Relaxed structures from a DFT study of SiH3N(C(CH3)(NCH3))(CH3) adsorbed on Sc/Si-terminated ScSi(010) (axes c < a < b)

They can include metastable forms and reference structures, such as a clean host or a free molecule. Learned potentials proposed many of the starting structures, and made any amorphous part.

A slab (C4H12N2Sc32Si33), relaxed in rev-vdW-DF2 with the first 32 atoms held:
83
Lattice="10.8048 0 0 -0.896 10.7675 0 0 0 27.5" pbc="T T F"
Sc 0.619 0.673 6
Sc 6.022 0.673 6
Sc 3.096 3.365 6
Sc 8.499 3.365 6
Sc 0.171 6.057 6
Sc 5.574 6.057 6
Sc 2.648 8.749 6
Sc 8.051 8.749 6
Si 3.321 0.673 6.562
Si 8.723 0.673 6.562
Si 0.395 3.365 6.562
Si 5.798 3.365 6.562
Si 2.873 6.057 6.562
Si 8.275 6.057 6.562
Si -0.053 8.749 6.562
Si 5.35 8.749 6.562
Si 4.559 2.019 8.182
Si 9.961 2.019 8.182
Si 1.634 4.711 8.182
Si 7.036 4.711 8.182
Si 4.111 7.403 8.182
Si 9.514 7.403 8.182
Si 1.186 10.095 8.182
Si 6.588 10.095 8.182
Sc 1.858 2.019 8.744
Sc 7.26 2.019 8.744
Sc 4.335 4.711 8.744
Sc 9.738 4.711 8.744
Sc 1.41 7.403 8.744
Sc 6.812 7.403 8.744
Sc 3.887 10.095 8.744
Sc 9.289 10.095 8.744
Sc 4.549 2.023 10.942
Sc 9.972 1.999 10.928
Sc 1.645 4.715 10.931
Sc 7.035 4.717 10.931
Sc 4.119 7.405 10.933
Sc 1.18 10.104 10.942
Sc 9.503 7.406 10.96
Sc 6.602 10.082 10.951
Si 1.853 2.024 11.516
Si 7.244 1.995 11.461
Si 4.333 4.715 11.503
Si 9.761 4.729 11.465
Si 1.4 7.406 11.489
Si 6.825 7.401 11.535
Si 3.895 10.102 11.488
Si 9.282 10.093 11.546
Si 8.504 3.348 12.932
Si 6.031 0.667 13.135
Si 0.173 6.061 13.143
Si 5.569 6.066 13.146
Si 0.633 0.666 13.167
Si 3.102 3.371 13.15
Si 8.055 8.735 13.227
Si 2.649 8.756 13.154
Sc 3.344 0.676 13.586
Sc 5.875 3.395 13.64
Sc 2.869 6.072 13.562
Sc -0.035 8.741 13.597
Sc 5.335 8.756 13.577
Sc 8.736 0.786 13.735
Sc 0.356 3.366 13.688
Sc 8.249 5.857 13.771
H 9.007 4.804 15.405
H 6.375 2.741 15.455
Si 7.716 3.76 15.552
H 7.284 0.672 15.773
N 8.821 2.121 15.862
N 0.168 3.008 15.905
H 2.099 3.819 15.949
C 8.012 1.068 16.511
C 9.992 2.459 16.56
C 1.326 3.489 16.659
H 8.653 0.241 16.859
H 7.49 4.01 17.043
H 1.774 2.7 17.286
H 1.059 4.344 17.305
H 7.395 1.433 17.352
C 10.058 2.257 18.051
H -0.044 1.446 18.305
H 9.083 2.02 18.483
H 10.435 3.17 18.534

A slab (C4H12N2Sc32Si33), relaxed in rev-vdW-DF2 with the first 32 atoms held:
83
Lattice="10.8048 0 0 -0.896 10.7675 0 0 0 27.5" pbc="T T F"
Sc 0.619 0.673 6
Sc 6.022 0.673 6
Sc 3.096 3.365 6
Sc 8.499 3.365 6
Sc 0.171 6.057 6
Sc 5.574 6.057 6
Sc 2.648 8.749 6
Sc 8.051 8.749 6
Si 3.321 0.673 6.562
Si 8.723 0.673 6.562
Si 0.395 3.365 6.562
Si 5.798 3.365 6.562
Si 2.873 6.057 6.562
Si 8.275 6.057 6.562
Si -0.053 8.749 6.562
Si 5.35 8.749 6.562
Si 4.559 2.019 8.182
Si 9.961 2.019 8.182
Si 1.634 4.711 8.182
Si 7.036 4.711 8.182
Si 4.111 7.403 8.182
Si 9.514 7.403 8.182
Si 1.186 10.095 8.182
Si 6.588 10.095 8.182
Sc 1.858 2.019 8.744
Sc 7.26 2.019 8.744
Sc 4.335 4.711 8.744
Sc 9.738 4.711 8.744
Sc 1.41 7.403 8.744
Sc 6.812 7.403 8.744
Sc 3.887 10.095 8.744
Sc 9.289 10.095 8.744
Sc 4.562 2.014 10.941
Sc 9.959 2.022 10.938
Sc 1.639 4.719 10.948
Sc 7.049 4.697 10.928
Sc 4.111 7.401 10.938
Sc 9.518 7.405 10.931
Sc 1.175 10.1 10.93
Sc 6.579 10.091 10.947
Si 1.863 2.033 11.497
Si 7.256 2.014 11.521
Si 4.339 4.693 11.496
Si 9.743 4.713 11.505
Si 1.408 7.41 11.507
Si 6.819 7.401 11.482
Si 3.883 10.096 11.504
Si 9.276 10.093 11.497
Si 5.595 6.027 13.042
Si 6.022 0.652 13.15
Si 2.626 8.777 13.137
Si 0.613 0.681 13.157
Si 3.101 3.375 13.155
Si 8.512 3.355 13.157
Si 0.178 6.064 13.165
Si 8.043 8.742 13.151
Sc 3.308 0.684 13.575
Sc 8.724 0.658 13.593
Sc 0.408 3.37 13.591
Sc 8.265 6.058 13.593
Sc -0.065 8.759 13.577
Sc 2.955 6.136 13.665
Sc 5.298 8.645 13.688
Sc 5.809 3.366 13.763
H 7.391 5.05 15.469
H 3.227 5.94 15.618
H 5.675 8.253 15.657
H 7.274 6.871 15.755
Si 4.444 7.098 15.776
N 5.596 3.462 16.048
H 5.733 1.364 16.068
C 7.033 5.864 16.145
H 4.091 1.973 16.422
N 5.595 5.786 16.39
C 5.174 2.16 16.576
C 5.073 4.535 16.616
H 3.814 7.733 16.993
H 7.587 5.729 17.09
H 3.107 3.846 17.225
C 3.95 4.435 17.613
H 5.37 2.075 17.659
H 3.597 5.427 17.912
H 4.329 3.92 18.514

A slab (C4H12N2Sc32Si33), relaxed in rev-vdW-DF2 with the first 32 atoms held:
83
Lattice="10.8048 0 0 -0.896 10.7675 0 0 0 27.5" pbc="T T F"
Sc 0.619 0.673 6
Sc 6.022 0.673 6
Sc 3.096 3.365 6
Sc 8.499 3.365 6
Sc 0.171 6.057 6
Sc 5.574 6.057 6
Sc 2.648 8.749 6
Sc 8.051 8.749 6
Si 3.321 0.673 6.562
Si 8.723 0.673 6.562
Si 0.395 3.365 6.562
Si 5.798 3.365 6.562
Si 2.873 6.057 6.562
Si 8.275 6.057 6.562
Si -0.053 8.749 6.562
Si 5.35 8.749 6.562
Si 4.559 2.019 8.182
Si 9.961 2.019 8.182
Si 1.634 4.711 8.182
Si 7.036 4.711 8.182
Si 4.111 7.403 8.182
Si 9.514 7.403 8.182
Si 1.186 10.095 8.182
Si 6.588 10.095 8.182
Sc 1.858 2.019 8.744
Sc 7.26 2.019 8.744
Sc 4.335 4.711 8.744
Sc 9.738 4.711 8.744
Sc 1.41 7.403 8.744
Sc 6.812 7.403 8.744
Sc 3.887 10.095 8.744
Sc 9.289 10.095 8.744
Sc 4.573 2.01 10.941
Sc 1.617 4.722 10.939
Sc 7.034 4.686 10.947
Sc 4.087 7.398 10.939
Sc 9.501 7.39 10.919
Sc 1.211 10.115 10.931
Sc 6.588 10.089 10.928
Sc 9.963 2.038 10.955
Si 1.857 2.028 11.485
Si 7.276 2.002 11.542
Si 4.33 4.709 11.484
Si 9.718 4.718 11.534
Si 1.392 7.414 11.511
Si 6.776 7.369 11.458
Si 3.9 10.086 11.513
Si 9.307 10.112 11.469
Si 8.047 8.704 12.948
Si 5.562 6.044 13.136
Si 0.646 0.716 13.155
Si 6.021 0.661 13.162
Si 3.092 3.369 13.153
Si 8.493 3.365 13.22
Si 0.155 6.066 13.166
Si 2.658 8.751 13.151
Sc 3.317 0.682 13.572
Sc 0.404 3.373 13.589
Sc 5.778 3.365 13.585
Sc 2.866 6.049 13.573
Sc -0.094 8.799 13.611
Sc 8.75 0.532 13.702
Sc 8.231 6.136 13.702
Sc 5.422 8.739 13.728
H 7.343 10.179 15.321
H -0.612 8.481 15.481
Si 8.748 9.297 15.488
H 9.617 6.411 15.895
N 5.648 8.288 15.937
H 3.656 8.945 15.948
N 7.881 7.617 15.961
C 8.814 6.674 16.61
C 6.644 7.752 16.589
C 4.392 8.531 16.653
H 8.292 5.751 16.905
H 8.996 9.749 16.926
H 3.962 7.605 17.071
H 9.331 7.094 17.494
H 4.52 9.26 17.472
H 6.096 6.254 18.041
C 6.495 7.283 18.014
H 7.45 7.288 18.549
H 5.788 7.917 18.561

A slab (C4H12N2Sc32Si33), relaxed in rev-vdW-DF2 with the first 32 atoms held:
83
Lattice="10.8048 0 0 -0.896 10.7675 0 0 0 27.5" pbc="T T F"
Sc 0.619 0.673 6
Sc 6.022 0.673 6
Sc 3.096 3.365 6
Sc 8.499 3.365 6
Sc 0.171 6.057 6
Sc 5.574 6.057 6
Sc 2.648 8.749 6
Sc 8.051 8.749 6
Si 3.321 0.673 6.562
Si 8.723 0.673 6.562
Si 0.395 3.365 6.562
Si 5.798 3.365 6.562
Si 2.873 6.057 6.562
Si 8.275 6.057 6.562
Si -0.053 8.749 6.562
Si 5.35 8.749 6.562
Si 4.559 2.019 8.182
Si 9.961 2.019 8.182
Si 1.634 4.711 8.182
Si 7.036 4.711 8.182
Si 4.111 7.403 8.182
Si 9.514 7.403 8.182
Si 1.186 10.095 8.182
Si 6.588 10.095 8.182
Sc 1.858 2.019 8.744
Sc 7.26 2.019 8.744
Sc 4.335 4.711 8.744
Sc 9.738 4.711 8.744
Sc 1.41 7.403 8.744
Sc 6.812 7.403 8.744
Sc 3.887 10.095 8.744
Sc 9.289 10.095 8.744
Sc 4.556 1.999 10.928
Sc 9.972 2.039 10.939
Sc 1.641 4.707 10.935
Sc 7.05 4.727 10.939
Sc 4.109 7.386 10.94
Sc 9.508 7.415 10.937
Sc 1.173 10.088 10.934
Sc 6.576 10.089 10.934
Si 1.862 2.014 11.503
Si 7.263 2.027 11.499
Si 4.346 4.697 11.508
Si 9.742 4.72 11.486
Si 1.409 7.401 11.485
Si 6.803 7.414 11.521
Si 3.88 10.069 11.479
Si 9.277 10.105 11.51
Si 6 0.632 13.067
Si 2.642 8.738 13.139
Si 0.625 0.674 13.161
Si 3.101 3.357 13.155
Si 8.53 3.413 13.172
Si 0.172 6.061 13.151
Si 5.572 6.051 13.152
Si 8.041 8.758 13.164
Sc 3.341 0.658 13.593
Sc 8.685 0.72 13.615
Sc 5.831 3.319 13.635
Sc 0.401 3.372 13.579
Sc 2.861 6.053 13.576
Sc 8.283 6.065 13.58
Sc -0.05 8.744 13.576
Sc 5.321 8.761 13.766
H 3.497 10.44 15.388
H 8.416 0.877 15.545
Si 7.095 1.872 15.649
H 5.774 2.881 15.584
H 4.27 1.412 15.979
H 5.561 6.847 16.114
N 5.47 8.949 16.065
C 4.664 0.403 16.192
N 6.108 0.495 16.395
H 7.112 7.631 16.497
C 6.016 7.705 16.626
C 5.87 10.076 16.626
H 7.725 2.648 16.78
H 4.181 0.034 17.112
H 7.903 9.602 17.221
C 7.011 10.117 17.606
H 5.794 7.618 17.703
H 8.161 0.382 17.868
H 6.702 9.598 18.53

A slab (C4H12N2Sc32Si33), relaxed in rev-vdW-DF2 with the first 32 atoms held:
83
Lattice="10.8048 0 0 -0.896 10.7675 0 0 0 27.5" pbc="T T F"
Sc 0.619 0.673 6
Sc 6.022 0.673 6
Sc 3.096 3.365 6
Sc 8.499 3.365 6
Sc 0.171 6.057 6
Sc 5.574 6.057 6
Sc 2.648 8.749 6
Sc 8.051 8.749 6
Si 3.321 0.673 6.562
Si 8.723 0.673 6.562
Si 0.395 3.365 6.562
Si 5.798 3.365 6.562
Si 2.873 6.057 6.562
Si 8.275 6.057 6.562
Si -0.053 8.749 6.562
Si 5.35 8.749 6.562
Si 4.559 2.019 8.182
Si 9.961 2.019 8.182
Si 1.634 4.711 8.182
Si 7.036 4.711 8.182
Si 4.111 7.403 8.182
Si 9.514 7.403 8.182
Si 1.186 10.095 8.182
Si 6.588 10.095 8.182
Sc 1.858 2.019 8.744
Sc 7.26 2.019 8.744
Sc 4.335 4.711 8.744
Sc 9.738 4.711 8.744
Sc 1.41 7.403 8.744
Sc 6.812 7.403 8.744
Sc 3.887 10.095 8.744
Sc 9.289 10.095 8.744
Sc 4.556 2.03 10.913
Sc 9.985 2.015 10.944
Sc 1.64 4.697 10.944
Sc 7.044 4.737 10.934
Sc 9.51 7.4 10.943
Sc 1.157 10.081 10.939
Sc 4.116 7.391 10.96
Sc 6.579 10.095 10.951
Si 7.294 2.062 11.424
Si 1.867 2.009 11.527
Si 4.346 4.707 11.51
Si 9.747 4.705 11.496
Si 1.417 7.396 11.495
Si 6.806 7.417 11.521
Si 3.852 10.068 11.479
Si 9.272 10.093 11.517
Si 6.015 0.74 12.893
Si 5.604 6.049 13.133
Si 2.615 8.732 13.146
Si 0.597 0.669 13.184
Si 8.505 3.345 13.151
Si 3.104 3.373 13.168
Si 0.186 6.051 13.167
Si 8.043 8.726 13.161
Sc 3.366 0.649 13.646
Sc 8.635 0.63 13.641
Sc 5.824 3.314 13.624
Sc 0.393 3.369 13.595
Sc 8.297 6.031 13.585
Sc 2.89 6.061 13.61
Sc -0.063 8.742 13.583
Sc 5.311 8.88 13.9
H 6.255 10.38 15.074
Si 5.586 0.397 15.323
H 4.453 6.302 15.401
H 4.051 1.045 15.478
H 6.264 1.717 15.732
H 2.849 6.942 16.018
N 4.502 8.296 16.041
C 3.959 6.947 16.155
N 4.553 10.405 17.009
H 4.157 6.453 17.121
C 4.284 9.086 17.09
H 5.725 1.505 17.878
C 5.323 0.523 18.161
H 2.707 8.085 18.156
C 3.688 8.539 18.367
H 4.273 0.671 18.47
H 4.324 7.748 18.793
H 5.904 0.163 19.024
H 3.545 9.309 19.127
